Relaxed structures: Au(001) on C-ended W2C(110) (ζ-Fe2N structure)

The metal film is strained to fit the substrate, and the learned potential PET-MAD placed it. DFT then relaxed the substrate's upper half and the film's two nearest planes, with the rest of the film rigid.

The interface (56 Au, 36 C and 72 W atoms), relaxed in r2SCAN+rVV10:
164
Lattice="7.6788 -5.1952 0 7.6788 10.3903 0 0 0 29.5485" pbc="T T F"
C 7.039 -3.735 5.5
C 3.2 1.137 5.502
C 10.879 1.137 5.502
C 7.039 1.46 5.5
C 10.879 6.332 5.502
C 7.039 6.655 5.5
W 9.094 -3.071 5.757
W 5.256 0.473 5.757
W 9.094 2.124 5.757
W 5.256 5.668 5.757
W 12.934 5.668 5.757
W 9.094 7.319 5.757
W 6.268 -2.126 6.526
W 2.428 -0.471 6.526
W 10.107 -0.471 6.526
W 6.268 3.07 6.526
W 10.107 4.724 6.526
W 6.268 8.265 6.526
W 7.689 -4.768 7.279
W 7.689 0.428 7.279
W 3.85 2.17 7.279
W 11.529 2.17 7.279
W 7.689 5.623 7.279
W 11.529 7.365 7.279
W 8.781 -2.272 8.242
W 4.942 -0.327 8.243
W 8.781 2.923 8.242
W 4.942 4.869 8.243
W 12.62 4.869 8.243
W 8.781 8.118 8.242
C 3.019 -1.313 8.284
C 6.859 -1.285 8.284
C 3.019 3.883 8.284
C 6.859 3.91 8.284
C 10.698 3.883 8.284
C 6.859 9.105 8.284
W 6.082 -3.032 9.182
W 2.243 0.434 9.183
W 9.921 0.434 9.183
W 6.082 2.163 9.182
W 9.921 5.629 9.183
W 6.082 7.358 9.182
W 3.537 -2.176 10.085
W 7.377 -0.422 10.085
W 3.537 3.019 10.085
W 11.216 3.019 10.085
W 7.377 4.774 10.085
W 7.377 9.969 10.085
C 6.632 -3.899 11.036
W 8.543 -3.032 11.017
W 4.704 0.434 11.025
C 2.792 1.304 11.039
C 6.63 1.29 11.04
C 10.468 1.294 11.029
W 8.543 2.153 11.024
W 4.704 5.627 11.011
W 12.384 5.63 11.026
C 6.63 6.487 11.031
C 10.475 6.496 11.042
W 8.547 7.348 11.013
C 7.803 9.06 11.944
W 5.867 -2.193 12.019
C 3.958 -1.274 11.969
C 7.791 -1.324 11.961
W 2.032 -0.405 12.01
W 9.703 -0.415 12.007
W 5.869 3.003 12.003
W 13.55 3.007 11.99
C 3.953 3.918 11.952
C 7.8 3.861 11.954
C 11.636 3.918 11.956
W 9.71 4.782 11.995
W 7.065 0.404 12.907
W 3.249 2.187 12.905
W 10.928 2.178 12.879
W 7.096 5.594 12.881
W 14.759 5.591 12.882
W 10.929 7.39 12.905
W 8.247 -2.226 13.843
W 8.225 2.968 13.847
W 4.415 4.819 13.818
W 12.093 4.794 13.843
W 8.266 8.16 13.805
W 4.402 -0.368 13.855
W 5.597 -3.052 14.642
W 1.74 0.441 14.629
W 5.595 7.323 14.616
W 9.42 0.44 14.664
W 5.564 2.159 14.673
W 9.435 5.641 14.656
C 7.515 -3.922 14.843
C 11.366 1.288 14.827
C 7.537 6.503 14.811
C 3.655 1.31 14.873
C 7.511 1.303 14.869
C 11.391 6.457 14.855
W 10.649 3.089 15.498
W 14.498 4.644 15.535
W 6.818 -0.495 15.595
W 3.003 3.133 15.589
W 6.851 4.746 15.56
W 10.655 8.197 15.619
C 4.899 -1.366 15.693
C 8.737 -1.285 15.687
C 12.615 3.791 15.716
C 4.937 3.897 15.72
C 8.758 3.946 15.721
C 8.774 9.117 15.674
Au 10.185 0.522 17.491
Au 8.738 6.793 17.487
Au 6.037 7.63 17.47
Au 4.832 1.751 17.596
Au 1.528 -0.427 17.655
Au 5.162 4.817 17.737
Au 11.397 6.264 17.705
Au 4.381 -1.122 17.805
Au 7.476 1.029 17.793
Au 8.149 3.839 17.833
Au 7.125 -1.998 17.895
Au 14.1 5.657 17.928
Au 2.104 2.365 17.954
Au 10.992 3.271 18.077
Au 7.032 5.845 19.66
Au 10.271 8.08 19.725
Au 7.556 8.697 19.678
Au 8.759 -0.786 19.794
Au 3.221 0.559 19.805
Au 11.992 1.318 19.817
Au 6.456 2.892 19.813
Au 3.755 3.596 19.823
Au 9.77 5.157 19.841
Au 8.148 -3.876 19.91
Au 5.339 -3.028 19.867
Au 5.964 -0.088 19.853
Au 9.209 2.093 19.851
Au 12.575 4.393 19.913
Au 7.049 -1.976 21.842
Au 4.307 -1.234 21.842
Au 1.564 -0.492 21.842
Au 10.34 0.25 21.842
Au 7.598 0.993 21.842
Au 4.855 1.735 21.842
Au 2.113 2.477 21.842
Au 10.889 3.219 21.842
Au 8.146 3.961 21.842
Au 5.404 4.703 21.842
Au 14.18 5.446 21.842
Au 11.437 6.188 21.842
Au 8.695 6.93 21.842
Au 5.952 7.672 21.842
Au 8.146 -3.832 23.893
Au 5.404 -3.089 23.893
Au 8.695 -0.863 23.893
Au 5.952 -0.121 23.893
Au 3.21 0.621 23.893
Au 11.986 1.364 23.893
Au 9.243 2.106 23.893
Au 6.501 2.848 23.893
Au 3.758 3.59 23.893
Au 12.534 4.332 23.893
Au 9.792 5.074 23.893
Au 7.049 5.817 23.893
Au 10.34 8.043 23.893
Au 7.598 8.785 23.893

The substrate's slab alone (36 C and 72 W atoms), relaxed in r2SCAN+rVV10:
108
Lattice="7.6788 -5.1952 0 7.6788 10.3903 0 0 0 29.5485" pbc="T T F"
C 7.039 -3.735 5.5
C 3.2 1.137 5.502
C 10.879 1.137 5.502
C 7.039 1.46 5.5
C 10.879 6.332 5.502
C 7.039 6.655 5.5
W 9.094 -3.071 5.757
W 5.256 0.473 5.757
W 9.094 2.124 5.757
W 5.256 5.668 5.757
W 12.934 5.668 5.757
W 9.094 7.319 5.757
W 6.268 -2.126 6.526
W 2.428 -0.471 6.526
W 10.107 -0.471 6.526
W 6.268 3.07 6.526
W 10.107 4.724 6.526
W 6.268 8.265 6.526
W 7.689 -4.768 7.279
W 7.689 0.428 7.279
W 3.85 2.17 7.279
W 11.529 2.17 7.279
W 7.689 5.623 7.279
W 11.529 7.365 7.279
W 8.781 -2.272 8.242
W 4.942 -0.327 8.243
W 8.781 2.923 8.242
W 4.942 4.869 8.243
W 12.62 4.869 8.243
W 8.781 8.118 8.242
C 3.019 -1.313 8.284
C 6.859 -1.285 8.284
C 3.019 3.883 8.284
C 6.859 3.91 8.284
C 10.698 3.883 8.284
C 6.859 9.105 8.284
W 6.082 -3.032 9.182
W 2.243 0.434 9.183
W 9.921 0.434 9.183
W 6.082 2.163 9.182
W 9.921 5.629 9.183
W 6.082 7.358 9.182
W 3.537 -2.176 10.085
W 7.377 -0.422 10.085
W 3.537 3.019 10.085
W 11.216 3.019 10.085
W 7.377 4.774 10.085
W 7.377 9.969 10.085
C 6.631 -3.898 11.03
W 8.543 -3.04 11.024
W 4.703 0.443 11.025
C 2.792 1.301 11.031
C 6.631 1.297 11.03
C 10.47 1.301 11.031
W 8.543 2.155 11.024
W 4.703 5.638 11.025
W 12.382 5.638 11.025
C 6.631 6.492 11.03
C 10.47 6.496 11.031
W 8.543 7.35 11.024
W 5.872 -2.19 12.015
C 3.964 -1.269 11.958
C 7.805 -1.329 11.958
W 2.03 -0.405 12.017
W 9.709 -0.405 12.017
W 5.872 3.005 12.015
W 13.55 3.005 12.015
C 3.964 3.926 11.958
C 7.805 3.866 11.958
C 11.643 3.926 11.958
W 9.709 4.79 12.017
C 7.805 9.061 11.958
W 7.099 -4.775 12.894
W 7.099 0.42 12.894
W 3.263 2.179 12.895
W 10.941 2.179 12.895
W 7.099 5.616 12.894
W 10.941 7.374 12.895
W 8.217 -2.227 13.842
W 4.378 -0.371 13.842
W 8.217 2.968 13.842
W 4.378 4.824 13.842
W 12.057 4.824 13.842
W 8.217 8.163 13.842
W 5.568 -3.061 14.611
W 1.729 0.464 14.611
W 9.407 0.464 14.611
W 5.568 2.134 14.611
W 9.407 5.659 14.611
W 5.568 7.329 14.611
C 7.484 -3.904 14.903
C 3.646 1.307 14.904
C 7.484 1.291 14.903
C 11.325 1.307 14.904
C 7.484 6.486 14.903
C 11.325 6.502 14.904
W 3.032 -2.019 15.45
W 6.872 -0.579 15.449
W 3.032 3.176 15.45
W 10.71 3.176 15.45
W 6.872 4.617 15.449
W 14.551 4.617 15.449
C 4.973 -1.384 15.751
C 8.812 -1.213 15.752
C 4.973 3.811 15.751
C 12.652 3.811 15.751
C 8.812 3.982 15.752
C 8.812 9.177 15.752

The strained film alone (56 Au atoms), relaxed in r2SCAN+rVV10:
56
Lattice="7.6788 -5.1952 0 7.6788 10.3903 0 0 0 29.5485" pbc="T T F"
Au 7.749 -2.203 18.129
Au 5.007 -1.46 18.129
Au 2.265 -0.718 18.129
Au 11.04 0.024 18.129
Au 8.298 0.766 18.129
Au 5.555 1.508 18.129
Au 2.813 2.25 18.129
Au 11.589 2.992 18.129
Au 8.846 3.735 18.129
Au 6.104 4.477 18.129
Au 14.88 5.219 18.129
Au 12.137 5.961 18.129
Au 9.395 6.703 18.129
Au 6.652 7.445 18.129
Au 6.105 -3.314 20.128
Au 9.396 -1.087 20.128
Au 6.654 -0.345 20.128
Au 3.911 0.397 20.128
Au 1.169 1.139 20.128
Au 9.945 1.882 20.128
Au 7.202 2.624 20.128
Au 4.46 3.366 20.128
Au 13.236 4.108 20.128
Au 10.493 4.85 20.128
Au 7.751 5.592 20.128
Au 5.008 6.335 20.128
Au 11.042 7.819 20.128
Au 8.299 8.561 20.128
Au 7.754 -2.196 22.146
Au 5.011 -1.453 22.146
Au 2.269 -0.711 22.146
Au 11.044 0.031 22.146
Au 8.302 0.773 22.146
Au 5.56 1.515 22.146
Au 2.817 2.257 22.146
Au 11.593 3 22.146
Au 8.851 3.742 22.146
Au 6.108 4.484 22.146
Au 14.884 5.226 22.146
Au 12.142 5.968 22.146
Au 9.399 6.71 22.146
Au 6.657 7.453 22.146
Au 6.108 -3.309 24.196
Au 9.399 -1.082 24.196
Au 6.657 -0.34 24.196
Au 3.914 0.402 24.196
Au 1.172 1.144 24.196
Au 9.948 1.886 24.196
Au 7.205 2.628 24.196
Au 4.463 3.371 24.196
Au 13.239 4.113 24.196
Au 10.496 4.855 24.196
Au 7.754 5.597 24.196
Au 5.011 6.339 24.196
Au 11.045 7.824 24.196
Au 8.302 8.566 24.196
